Relaxed structures from a DFT study of Fe on Mo's site in free-standing monolayer 2H-MoS2

They can include metastable forms and reference structures, such as a clean host or a free molecule. Learned potentials proposed many of the starting structures, and made any amorphous part.

A slab (FeMo35S72, charge +1, net moment 1 μB), relaxed in r2SCAN+rVV10:
108
Lattice="19.0338 0 0 -9.5169 16.4837 0 0 0 19" pbc="T T F"
S 0.019 1.792 7.947
S 3.187 1.84 7.905
S 6.356 1.836 7.917
S 9.525 1.834 7.925
S 12.696 1.831 7.931
S 15.871 1.807 7.943
S -1.581 4.568 7.922
S 1.59 4.587 7.91
S 4.769 4.586 7.917
S 7.939 4.583 7.923
S 11.108 4.579 7.927
S 14.277 4.569 7.928
S -3.175 7.319 7.924
S -0.001 7.325 7.92
S 3.176 7.326 7.922
S 6.351 7.331 7.925
S 9.52 7.329 7.927
S 12.688 7.325 7.926
S -4.765 10.074 7.924
S -1.59 10.071 7.922
S 1.585 10.071 7.924
S 4.759 10.073 7.928
S 7.934 10.079 7.931
S 11.096 10.079 7.928
S -6.351 12.829 7.922
S -3.174 12.82 7.92
S -0.002 12.82 7.924
S 3.17 12.818 7.931
S 6.339 12.822 7.945
S 9.501 12.84 7.943
S -7.955 15.603 7.948
S -4.749 15.567 7.91
S -1.583 15.57 7.922
S 1.587 15.568 7.928
S 4.757 15.562 7.945
S 7.965 15.587 8.013
Fe 0.107 0.061 9.428
Mo 3.187 0.003 9.461
Mo 6.345 0.006 9.475
Mo 9.516 0.002 9.481
Mo 12.684 0.001 9.489
Mo -1.573 2.743 9.486
Mo 11.108 2.748 9.485
Mo 14.283 2.741 9.491
Mo 1.597 2.758 9.461
Mo 4.768 2.752 9.47
Mo 7.937 2.75 9.479
Mo 0.004 5.49 9.475
Mo 3.178 5.491 9.475
Mo 6.351 5.498 9.479
Mo 9.522 5.497 9.483
Mo 12.693 5.493 9.484
Mo 15.863 5.484 9.48
Mo -1.588 8.237 9.478
Mo 1.586 8.237 9.478
Mo 4.761 8.239 9.481
Mo 7.934 8.245 9.485
Mo 11.104 8.245 9.484
Mo 14.273 8.24 9.48
Mo -3.177 10.989 9.478
Mo -0.004 10.986 9.479
Mo 3.169 10.985 9.484
Mo 6.343 10.984 9.49
Mo 9.516 10.998 9.491
Mo 12.682 10.995 9.48
Mo -7.927 13.749 9.486
Mo -4.76 13.742 9.475
Mo -1.59 13.738 9.478
Mo 1.582 13.735 9.484
Mo 4.748 13.73 9.498
Mo 7.909 13.738 9.519
Mo 6.335 16.463 9.518
S 0.013 1.767 10.973
S 3.178 1.834 11.022
S 6.348 1.836 11.032
S 9.518 1.834 11.039
S 12.69 1.833 11.046
S -1.575 4.575 11.036
S 1.589 4.573 11.031
S 4.765 4.579 11.032
S 7.935 4.581 11.037
S 11.106 4.58 11.041
S 14.279 4.577 11.042
S -3.172 7.321 11.035
S 0 7.322 11.033
S 3.173 7.32 11.034
S 6.348 7.325 11.039
S 9.52 7.327 11.041
S 12.691 7.326 11.04
S -4.762 10.075 11.035
S -1.591 10.07 11.034
S 1.581 10.067 11.036
S 4.754 10.066 11.041
S 7.933 10.073 11.046
S 11.104 10.077 11.042
S -6.342 12.831 11.036
S -3.176 12.822 11.033
S -0.008 12.818 11.036
S 3.158 12.812 11.046
S -7.979 15.61 10.974
S -4.761 15.572 11.031
S -1.59 15.57 11.034
S 1.578 15.567 11.041
S 15.874 1.825 11.054
S 6.324 12.803 11.058
S 9.518 12.834 11.054
S 7.874 15.534 11.095
S 4.734 15.558 11.057

A slab (FeMo35S72, charge +1, net moment 3 μB), relaxed in r2SCAN+rVV10:
108
Lattice="19.0338 0 0 -9.5169 16.4837 0 0 0 19" pbc="T T F"
S 3.174 1.838 7.949
S 6.347 1.835 7.946
S 9.521 1.832 7.943
S 12.697 1.831 7.943
S 15.881 1.819 7.947
S -1.582 4.597 7.945
S 1.594 4.606 7.942
S 4.765 4.583 7.944
S 7.936 4.577 7.944
S 11.107 4.575 7.943
S 14.28 4.574 7.943
S -3.174 7.329 7.944
S 0 7.339 7.943
S 3.175 7.333 7.944
S 6.346 7.322 7.943
S 9.52 7.319 7.944
S 12.692 7.319 7.943
S -4.761 10.073 7.944
S -1.59 10.078 7.944
S 1.582 10.077 7.944
S 4.754 10.069 7.943
S 7.928 10.06 7.941
S 11.106 10.062 7.943
S -6.343 12.82 7.935
S -3.178 12.825 7.947
S -0.005 12.824 7.944
S 3.165 12.818 7.943
S 6.328 12.803 7.934
S 9.512 12.804 7.944
S -4.767 15.571 7.941
S -1.591 15.572 7.945
S 1.583 15.569 7.943
S 4.753 15.561 7.941
S 0.014 1.866 7.961
S -8.008 15.614 8.013
S 7.941 15.559 7.964
Mo 6.338 0.003 9.502
Mo 9.516 0.003 9.501
Mo 12.689 -0.001 9.499
Fe 0.117 0.225 9.51
Mo 7.935 2.747 9.501
Mo 11.109 2.745 9.5
Mo 14.288 2.742 9.5
Mo -1.574 2.772 9.502
Mo 1.595 2.789 9.505
Mo 4.762 2.754 9.503
Mo -3.174 5.497 9.501
Mo 0.005 5.512 9.502
Mo 3.182 5.504 9.502
Mo 6.35 5.494 9.502
Mo 9.522 5.49 9.501
Mo 12.694 5.489 9.5
Mo -1.588 8.247 9.501
Mo 1.586 8.248 9.501
Mo 4.761 8.242 9.501
Mo 7.931 8.234 9.5
Mo 11.107 8.233 9.5
Mo 14.273 8.241 9.501
Mo -3.177 10.991 9.501
Mo -0.004 10.993 9.501
Mo 3.169 10.988 9.5
Mo 6.342 10.978 9.499
Mo 9.515 10.976 9.499
Mo 12.685 10.987 9.5
Mo -4.769 13.744 9.501
Mo -1.591 13.741 9.501
Mo 1.582 13.737 9.5
Mo 4.755 13.731 9.497
Mo 7.909 13.694 9.493
Mo 11.108 13.693 9.5
Mo -6.34 16.48 9.504
Mo 6.349 16.455 9.496
S -8.003 15.611 10.995
S 7.955 15.57 11.015
S 3.176 1.838 11.06
S 6.348 1.835 11.059
S 9.522 1.832 11.058
S 12.698 1.83 11.056
S 15.879 1.816 11.052
S 0.015 1.873 11.051
S -1.583 4.597 11.059
S 1.594 4.609 11.065
S 4.766 4.584 11.061
S 7.937 4.577 11.058
S 11.108 4.575 11.057
S 14.279 4.573 11.058
S -3.175 7.329 11.058
S -0.001 7.34 11.06
S 3.176 7.334 11.059
S 6.347 7.323 11.059
S 9.52 7.32 11.057
S 12.692 7.319 11.058
S -4.761 10.072 11.057
S -1.59 10.078 11.058
S 1.583 10.078 11.058
S 4.755 10.071 11.057
S 7.928 10.061 11.057
S 11.105 10.062 11.057
S -6.344 12.819 11.066
S -3.178 12.824 11.055
S -0.004 12.824 11.057
S 3.167 12.819 11.056
S 6.331 12.807 11.06
S 9.509 12.805 11.05
S -4.765 15.569 11.063
S -1.589 15.571 11.057
S 1.585 15.569 11.056
S 4.756 15.561 11.053

A slab (FeMo35S72, charge +2), relaxed in HSE06:
108
Lattice="18.902 0 0 -9.451 16.3696 0 0 0 19" pbc="T T F"
S 3.146 1.816 7.945
S 9.451 1.821 7.95
S 12.603 1.822 7.949
S 15.757 1.816 7.944
S 7.877 4.547 7.95
S 11.025 4.547 7.95
S 14.174 4.545 7.95
S 9.451 7.274 7.95
S 7.879 10.003 7.949
S 11.023 10.002 7.95
S 6.304 12.739 7.95
S 9.451 12.737 7.944
S 4.733 15.46 7.95
S 0 1.735 8.019
S 6.3 1.822 7.95
S -1.571 4.541 7.951
S 1.571 4.541 7.951
S 4.728 4.545 7.95
S -3.153 7.27 7.953
S 0 7.273 7.952
S 3.153 7.271 7.953
S 6.303 7.274 7.95
S 12.599 7.274 7.95
S -4.73 10.003 7.952
S -1.577 10.002 7.953
S 1.577 10.002 7.953
S 4.731 10.004 7.952
S -6.303 12.737 7.95
S -3.152 12.732 7.952
S 0 12.734 7.952
S 3.152 12.733 7.951
S -7.947 15.501 8.018
S -4.732 15.459 7.95
S -1.577 15.464 7.952
S 1.579 15.464 7.952
S 7.95 15.503 8.018
Fe 0.001 0 9.5
Mo 3.145 -0.001 9.501
Mo 6.294 0.006 9.5
Mo 9.452 0.005 9.5
Mo 12.61 0.006 9.5
Mo 15.759 -0.001 9.499
Mo -1.571 2.723 9.501
Mo 1.571 2.723 9.501
Mo 4.721 2.726 9.5
Mo 7.876 2.729 9.5
Mo 11.027 2.729 9.5
Mo 14.181 2.725 9.5
Mo 3.152 5.447 9.501
Mo 15.75 5.447 9.5
Mo 0 5.45 9.501
Mo 6.301 5.455 9.5
Mo 9.451 5.456 9.5
Mo 12.601 5.455 9.5
Mo -1.577 8.18 9.501
Mo 1.576 8.18 9.501
Mo 4.73 8.183 9.5
Mo 7.877 8.185 9.5
Mo 11.024 8.184 9.5
Mo 14.172 8.182 9.5
Mo -3.155 10.913 9.5
Mo 0 10.913 9.5
Mo 3.155 10.914 9.5
Mo 6.31 10.917 9.5
Mo 9.451 10.918 9.5
Mo 12.592 10.916 9.5
Mo -7.878 13.646 9.5
Mo -4.731 13.644 9.5
Mo -1.578 13.644 9.5
Mo 1.579 13.645 9.5
Mo 4.731 13.645 9.499
Mo 7.879 13.648 9.5
S 0 1.734 10.983
S 9.451 1.821 11.05
S 7.877 4.547 11.05
S 11.025 4.547 11.05
S -3.153 7.27 11.048
S 0 7.273 11.049
S 3.153 7.271 11.048
S 6.303 7.274 11.05
S 9.451 7.274 11.05
S 12.599 7.274 11.05
S -4.731 10.003 11.048
S -1.577 10.002 11.048
S 1.577 10.003 11.048
S 4.731 10.004 11.048
S -6.303 12.737 11.05
S -3.152 12.732 11.049
S 0.001 12.734 11.048
S 3.153 12.733 11.048
S 6.304 12.739 11.049
S -7.948 15.501 10.982
S -1.577 15.464 11.048
S 1.579 15.465 11.047
S 4.733 15.46 11.049
S 7.95 15.503 10.981
S 3.146 1.816 11.056
S 6.3 1.822 11.05
S 12.602 1.822 11.05
S 15.756 1.816 11.056
S -1.572 4.541 11.051
S 1.571 4.541 11.05
S 4.728 4.545 11.051
S 14.174 4.545 11.05
S 7.879 10.003 11.05
S 11.023 10.002 11.05
S 9.451 12.737 11.056
S -4.731 15.459 11.05

A slab (FeMo35S72, charge +1, net moment 1 μB), relaxed in HSE06:
108
Lattice="18.902 0 0 -9.451 16.3696 0 0 0 19" pbc="T T F"
S -1.574 4.571 7.945
S 1.574 4.572 7.945
S -6.304 12.728 7.943
S 6.304 12.728 7.944
S 9.451 12.698 7.943
S -4.741 15.457 7.948
S 4.742 15.457 7.949
S 0 1.822 7.996
S 3.14 1.82 7.952
S 6.296 1.819 7.951
S 9.451 1.818 7.951
S 12.606 1.819 7.952
S 15.763 1.82 7.952
S 4.725 4.547 7.951
S 7.875 4.542 7.951
S 11.027 4.542 7.952
S 14.177 4.546 7.951
S -3.153 7.282 7.952
S 0 7.291 7.951
S 3.153 7.282 7.951
S 6.3 7.27 7.951
S 9.451 7.266 7.951
S 12.602 7.269 7.951
S -4.728 10.004 7.951
S -1.577 10.011 7.952
S 1.577 10.011 7.952
S 4.728 10.004 7.951
S 7.873 9.988 7.951
S 11.03 9.988 7.951
S -3.155 12.735 7.953
S 0 12.738 7.952
S 3.155 12.735 7.953
S -7.967 15.492 8.028
S -1.581 15.464 7.954
S 1.581 15.464 7.954
S 7.966 15.492 8.029
Mo 6.288 0.002 9.5
Mo 9.451 0.003 9.5
Mo 12.615 0.002 9.5
Fe 0 0.104 9.5
Mo 4.721 2.728 9.5
Mo 7.874 2.725 9.5
Mo 11.028 2.725 9.5
Mo 14.181 2.728 9.5
Mo -1.576 2.768 9.5
Mo 1.577 2.768 9.5
Mo 9.451 5.45 9.5
Mo -3.152 5.462 9.5
Mo 0 5.473 9.5
Mo 3.153 5.462 9.5
Mo 6.299 5.452 9.5
Mo 12.603 5.452 9.5
Mo -1.577 8.193 9.5
Mo 1.577 8.193 9.5
Mo 4.728 8.185 9.5
Mo 7.875 8.174 9.5
Mo 11.027 8.174 9.5
Mo 14.174 8.185 9.5
Mo -3.155 10.916 9.5
Mo 0 10.92 9.5
Mo 3.155 10.916 9.5
Mo 6.303 10.909 9.5
Mo 9.451 10.89 9.5
Mo 12.599 10.909 9.5
Mo -4.737 13.642 9.5
Mo -1.578 13.646 9.5
Mo 1.578 13.646 9.5
Mo 4.737 13.642 9.5
Mo 7.889 13.594 9.5
Mo 11.013 13.594 9.5
Mo -6.307 16.363 9.5
Mo 6.307 16.363 9.5
S 0 1.822 11.004
S 3.14 1.82 11.048
S 6.296 1.819 11.049
S 9.451 1.818 11.049
S 12.606 1.819 11.049
S 15.763 1.82 11.048
S 4.725 4.546 11.049
S 7.875 4.542 11.049
S 11.027 4.542 11.049
S 14.177 4.546 11.049
S -3.153 7.282 11.049
S 0 7.29 11.05
S 3.153 7.282 11.049
S 6.3 7.269 11.049
S 9.451 7.266 11.049
S 12.602 7.27 11.05
S -4.728 10.004 11.049
S -1.577 10.011 11.048
S 1.577 10.011 11.048
S 4.728 10.003 11.049
S 7.873 9.988 11.049
S 11.03 9.988 11.049
S -3.155 12.735 11.047
S 0 12.738 11.048
S 3.155 12.735 11.047
S -7.966 15.492 10.971
S -1.581 15.464 11.046
S 1.581 15.464 11.047
S 7.967 15.491 10.972
S -1.574 4.571 11.055
S 1.574 4.571 11.055
S -6.304 12.729 11.056
S 6.304 12.728 11.057
S 9.451 12.698 11.057
S -4.742 15.457 11.051
S 4.742 15.457 11.052

A slab (FeMo35S72, charge +1, net moment 1 μB), relaxed in HSE06:
108
Lattice="18.902 0 0 -9.451 16.3696 0 0 0 19" pbc="T T F"
S -1.568 4.548 7.948
S 1.581 4.561 7.943
S -6.296 12.737 7.948
S -4.711 15.458 7.944
S 0.021 1.793 7.985
S 3.165 1.827 7.954
S 6.312 1.825 7.95
S 9.457 1.822 7.951
S 12.604 1.819 7.951
S 15.76 1.805 7.957
S 11.031 4.549 7.952
S 14.179 4.543 7.952
S 4.737 4.554 7.95
S 7.884 4.552 7.952
S -3.152 7.272 7.953
S -0.001 7.276 7.952
S 3.153 7.276 7.952
S 6.306 7.279 7.951
S 9.455 7.278 7.952
S 12.602 7.275 7.951
S -4.729 10.004 7.953
S -1.579 10.001 7.952
S 1.571 10.001 7.951
S 4.721 9.999 7.951
S 7.877 10.005 7.951
S 11.024 10.007 7.952
S -3.15 12.731 7.952
S -0.005 12.73 7.951
S 3.138 12.725 7.951
S 6.28 12.717 7.95
S 9.444 12.746 7.957
S 4.703 15.449 7.95
S 7.844 15.441 7.961
S -7.888 15.491 7.986
S -1.573 15.462 7.952
S 1.569 15.459 7.952
Fe 0.077 0.044 9.5
Mo 3.188 -0.001 9.5
Mo 6.305 0.005 9.5
Mo 9.451 0.003 9.5
Mo 12.592 -0.001 9.501
Mo -1.566 2.74 9.501
Mo 4.74 2.736 9.5
Mo 7.884 2.732 9.5
Mo 11.031 2.73 9.501
Mo 14.181 2.724 9.501
Mo 1.593 2.761 9.5
Mo -3.148 5.45 9.5
Mo 0.004 5.456 9.5
Mo 3.157 5.458 9.5
Mo 6.308 5.462 9.5
Mo 9.457 5.46 9.5
Mo 12.605 5.457 9.5
Mo -1.577 8.182 9.5
Mo 1.575 8.183 9.5
Mo 4.728 8.183 9.5
Mo 7.88 8.188 9.5
Mo 11.028 8.188 9.5
Mo 14.175 8.184 9.5
Mo -6.305 10.918 9.5
Mo -3.153 10.912 9.5
Mo -0.004 10.91 9.5
Mo 3.145 10.908 9.501
Mo 6.296 10.905 9.501
Mo 9.45 10.919 9.501
Mo -7.861 13.642 9.501
Mo -4.723 13.645 9.5
Mo -1.577 13.642 9.5
Mo 1.568 13.639 9.501
Mo 4.71 13.632 9.501
Mo 7.841 13.632 9.501
Mo 6.276 16.343 9.501
S 0.021 1.793 11.015
S 3.165 1.827 11.046
S 6.312 1.825 11.05
S 9.457 1.822 11.049
S 15.76 1.805 11.045
S 11.031 4.549 11.049
S 14.179 4.543 11.049
S 4.736 4.554 11.049
S 7.884 4.551 11.049
S -3.152 7.272 11.048
S -0.001 7.276 11.048
S 3.153 7.276 11.048
S 6.306 7.279 11.049
S 9.455 7.278 11.049
S 12.602 7.275 11.049
S -4.729 10.004 11.048
S -1.579 10.001 11.049
S 1.571 10 11.049
S 4.721 9.998 11.05
S 11.025 10.007 11.049
S -3.15 12.731 11.049
S -0.005 12.729 11.049
S 9.444 12.746 11.045
S 7.843 15.441 11.042
S -7.888 15.491 11.015
S -1.573 15.462 11.049
S 1.569 15.459 11.05
S 12.604 1.819 11.05
S -1.568 4.549 11.053
S 1.581 4.561 11.056
S 7.878 10.005 11.05
S -6.296 12.737 11.053
S 3.138 12.724 11.051
S 6.28 12.717 11.052
S 4.702 15.449 11.052
S -4.711 15.458 11.057

A slab (FeMo35S72, charge +1, net moment 3 μB), relaxed in HSE06:
108
Lattice="18.902 0 0 -9.451 16.3696 0 0 0 19" pbc="T T F"
S -1.572 4.574 7.949
S 1.585 4.586 7.944
S 0 7.293 7.949
S 4.72 9.998 7.95
S 7.873 9.989 7.95
S -6.293 12.726 7.939
S 6.278 12.708 7.942
S -4.725 15.459 7.944
S 3.155 1.829 7.956
S 6.307 1.823 7.952
S 9.457 1.819 7.951
S 12.61 1.817 7.951
S 15.773 1.806 7.958
S 0.017 1.88 7.955
S 7.883 4.545 7.951
S 11.033 4.543 7.951
S 14.182 4.542 7.951
S 4.735 4.553 7.95
S -3.152 7.281 7.951
S 3.155 7.285 7.95
S 6.304 7.272 7.95
S 9.456 7.268 7.951
S 12.605 7.268 7.95
S -4.726 10.002 7.951
S -1.579 10.01 7.951
S 1.572 10.009 7.95
S 11.03 9.991 7.951
S -3.153 12.735 7.954
S -0.005 12.735 7.951
S 3.141 12.729 7.951
S 9.442 12.712 7.957
S 4.716 15.45 7.95
S 7.873 15.439 7.974
S -7.94 15.499 8.021
S -1.577 15.464 7.952
S 1.573 15.46 7.951
Mo 6.298 0.003 9.5
Mo 9.451 0.003 9.5
Fe 0.084 0.197 9.501
Mo 4.734 2.737 9.5
Mo 7.883 2.728 9.5
Mo 11.034 2.726 9.5
Mo 14.189 2.723 9.5
Mo -1.562 2.767 9.5
Mo 1.591 2.788 9.501
Mo -3.151 5.462 9.5
Mo 0.005 5.479 9.5
Mo 3.162 5.47 9.5
Mo 6.307 5.457 9.5
Mo 9.458 5.452 9.5
Mo 12.608 5.451 9.5
Mo -4.726 8.184 9.5
Mo -1.577 8.193 9.5
Mo 1.576 8.193 9.5
Mo 4.729 8.184 9.5
Mo 7.878 8.176 9.5
Mo 11.031 8.176 9.5
Mo -3.154 10.915 9.5
Mo -0.004 10.918 9.5
Mo 3.146 10.912 9.5
Mo 6.295 10.898 9.5
Mo 9.45 10.894 9.5
Mo 12.601 10.91 9.5
Mo -4.733 13.647 9.5
Mo -1.578 13.646 9.5
Mo 1.57 13.642 9.5
Mo 4.717 13.632 9.499
Mo 7.842 13.589 9.499
Mo 11.041 13.588 9.5
Mo 6.295 16.336 9.499
Mo -6.278 16.365 9.501
Mo 3.149 16.368 9.5
S 3.155 1.829 11.045
S 6.307 1.823 11.049
S 9.457 1.819 11.049
S 12.61 1.817 11.048
S 15.772 1.805 11.042
S 0.018 1.881 11.048
S 7.883 4.546 11.049
S 11.033 4.543 11.049
S 14.182 4.542 11.049
S -3.152 7.281 11.049
S 3.155 7.286 11.05
S 6.304 7.272 11.05
S 9.456 7.268 11.049
S 12.605 7.268 11.05
S -4.726 10.002 11.049
S -1.579 10.01 11.049
S 1.572 10.009 11.05
S 4.721 9.998 11.05
S 7.873 9.989 11.05
S 11.03 9.991 11.049
S -3.153 12.735 11.047
S -0.004 12.735 11.049
S 3.142 12.729 11.049
S 9.441 12.712 11.042
S 4.716 15.45 11.049
S 7.875 15.44 11.023
S -7.939 15.499 10.981
S -1.576 15.464 11.048
S 1.573 15.461 11.048
S -1.572 4.574 11.052
S 1.585 4.587 11.057
S 4.735 4.553 11.05
S 0 7.293 11.051
S -6.293 12.726 11.061
S 6.278 12.709 11.057
S -4.725 15.459 11.056

A slab (FeMo35S72, net moment 2 μB), relaxed in HSE06:
108
Lattice="18.902 0 0 -9.451 16.3696 0 0 0 19" pbc="T T F"
S 3.17 1.836 7.946
S -1.563 4.558 7.947
S 1.582 4.564 7.943
S 3.151 7.281 7.95
S 4.72 10 7.95
S -6.318 12.747 7.946
S 6.29 12.718 7.942
S 9.446 12.706 7.945
S 4.722 15.444 7.946
S -4.748 15.468 7.947
S 0.017 1.787 8.014
S 6.309 1.82 7.952
S 9.457 1.817 7.95
S 12.612 1.815 7.952
S 15.775 1.805 7.96
S 7.882 4.546 7.951
S 11.034 4.542 7.952
S 14.186 4.54 7.952
S 4.733 4.557 7.952
S -3.15 7.277 7.952
S 0 7.284 7.952
S 6.302 7.274 7.951
S 9.455 7.27 7.951
S 12.606 7.27 7.95
S -4.732 10.009 7.951
S -1.581 10.008 7.95
S 1.57 10.006 7.95
S 7.871 9.992 7.951
S 11.029 9.995 7.951
S -3.163 12.739 7.954
S -0.008 12.735 7.95
S 3.143 12.727 7.951
S -7.997 15.531 8.043
S -1.583 15.463 7.951
S 1.574 15.459 7.952
S 7.912 15.462 8.014
Mo 3.159 0.039 9.5
Mo 6.292 0 9.499
Mo 9.449 0 9.498
Fe 18.812 0.053 9.502
Mo 4.74 2.739 9.5
Mo 7.884 2.728 9.499
Mo 11.035 2.723 9.499
Mo 14.189 2.721 9.5
Mo -1.553 2.758 9.501
Mo 1.626 2.762 9.501
Mo -3.144 5.455 9.5
Mo 0.006 5.466 9.5
Mo 3.154 5.468 9.5
Mo 6.307 5.459 9.499
Mo 9.458 5.453 9.499
Mo 12.61 5.451 9.499
Mo -4.726 8.186 9.498
Mo -1.577 8.19 9.499
Mo 1.575 8.19 9.499
Mo 4.725 8.185 9.499
Mo 7.877 8.178 9.499
Mo 11.031 8.178 9.498
Mo -6.306 10.921 9.498
Mo -3.158 10.917 9.498
Mo -0.006 10.916 9.498
Mo 3.146 10.91 9.499
Mo 6.292 10.905 9.499
Mo 9.449 10.895 9.499
Mo -1.583 13.645 9.498
Mo 1.569 13.64 9.498
Mo 4.72 13.632 9.499
Mo 7.872 13.58 9.5
Mo 10.997 13.615 9.5
Mo -4.744 13.652 9.499
Mo 6.285 16.336 9.501
Mo 3.155 16.365 9.499
S 0.017 1.788 10.989
S 6.31 1.82 11.046
S 9.458 1.817 11.047
S 12.611 1.814 11.047
S 15.774 1.805 11.042
S 7.883 4.546 11.046
S 11.034 4.542 11.046
S 14.185 4.54 11.047
S 4.733 4.557 11.048
S -3.15 7.278 11.046
S 0 7.285 11.047
S 3.151 7.282 11.049
S 6.302 7.275 11.047
S 9.455 7.27 11.046
S 12.606 7.271 11.047
S -4.731 10.009 11.045
S -1.582 10.009 11.046
S 1.57 10.007 11.047
S 4.72 10 11.048
S 7.871 9.992 11.047
S 11.03 9.995 11.046
S -3.163 12.739 11.043
S -0.008 12.735 11.046
S 3.142 12.727 11.047
S -7.997 15.53 10.957
S -1.582 15.462 11.045
S 1.573 15.459 11.045
S 7.911 15.461 10.988
S 3.171 1.836 11.056
S -1.563 4.56 11.054
S 1.582 4.565 11.058
S -6.317 12.746 11.051
S 6.289 12.717 11.057
S 9.447 12.705 11.055
S 4.72 15.443 11.054
S -4.746 15.467 11.052

A slab (FeMo35S72, net moment 2 μB), relaxed in HSE06:
108
Lattice="18.902 0 0 -9.451 16.3696 0 0 0 19" pbc="T T F"
S 0.001 1.919 7.946
S 4.721 4.543 7.95
S -1.577 4.596 7.947
S 1.58 4.596 7.947
S -3.151 7.292 7.949
S 0.002 7.306 7.947
S 3.154 7.292 7.949
S -4.725 10.005 7.949
S -1.575 10.018 7.949
S 1.578 10.019 7.95
S 4.728 10.005 7.949
S -6.306 12.721 7.944
S 6.31 12.722 7.945
S 9.452 12.68 7.943
S -4.741 15.451 7.947
S 4.745 15.451 7.949
S 3.12 1.815 7.96
S 6.29 1.816 7.951
S 9.453 1.816 7.951
S 12.615 1.816 7.952
S 15.784 1.815 7.961
S 7.874 4.538 7.951
S 11.031 4.538 7.951
S 14.184 4.543 7.951
S 6.299 7.266 7.95
S 9.453 7.26 7.951
S 12.606 7.266 7.951
S 7.872 9.981 7.951
S 11.033 9.981 7.951
S -3.154 12.736 7.951
S 0.002 12.742 7.95
S 3.158 12.736 7.952
S -7.942 15.461 7.995
S -1.58 15.464 7.953
S 1.584 15.464 7.953
S 7.945 15.463 7.997
Mo 6.286 -0.001 9.498
Mo 9.453 0.001 9.498
Mo 12.619 -0.001 9.499
Mo 4.713 2.724 9.498
Mo 7.872 2.721 9.498
Mo 11.033 2.721 9.499
Mo 14.192 2.725 9.499
Mo -1.559 2.792 9.499
Mo 1.562 2.791 9.499
Mo 6.298 5.448 9.498
Mo 9.452 5.444 9.498
Mo 12.607 5.448 9.499
Mo -3.153 5.478 9.499
Mo 0.002 5.497 9.498
Mo 3.157 5.478 9.498
Mo -4.725 8.189 9.499
Mo -1.575 8.204 9.498
Mo 1.578 8.204 9.498
Mo 4.729 8.189 9.498
Mo 7.875 8.167 9.499
Mo 11.03 8.167 9.499
Mo -6.297 10.905 9.499
Mo -3.152 10.918 9.498
Mo 0.002 10.926 9.498
Mo 3.156 10.918 9.499
Mo 6.301 10.905 9.499
Mo 9.453 10.878 9.5
Mo -4.735 13.638 9.498
Mo -1.577 13.646 9.498
Mo 1.58 13.646 9.499
Mo 4.738 13.639 9.5
Mo 7.901 13.578 9.501
Mo 11.005 13.578 9.499
Mo -6.312 16.342 9.499
Mo 6.315 16.343 9.5
Fe 9.451 16.361 9.5
S 3.12 1.816 11.037
S 6.29 1.816 11.045
S 9.452 1.816 11.046
S 12.615 1.816 11.047
S 15.785 1.816 11.038
S 4.721 4.543 11.046
S 7.874 4.538 11.045
S 11.03 4.538 11.046
S 14.184 4.544 11.047
S 1.58 4.596 11.049
S -3.151 7.293 11.048
S 0.002 7.306 11.05
S 3.154 7.292 11.047
S 6.299 7.265 11.046
S 9.452 7.26 11.047
S 12.606 7.266 11.047
S -4.724 10.005 11.048
S -1.575 10.018 11.047
S 1.578 10.018 11.047
S 4.728 10.005 11.048
S 7.872 9.98 11.047
S 11.034 9.98 11.047
S -3.154 12.736 11.045
S 0.001 12.742 11.047
S 3.157 12.736 11.046
S -7.941 15.462 11.003
S -4.741 15.451 11.05
S -1.581 15.464 11.044
S 1.583 15.464 11.045
S 7.945 15.463 11.004
S 0.002 1.92 11.053
S -1.577 4.597 11.05
S -6.305 12.721 11.054
S 6.309 12.721 11.055
S 9.453 12.68 11.057
S 4.744 15.451 11.052
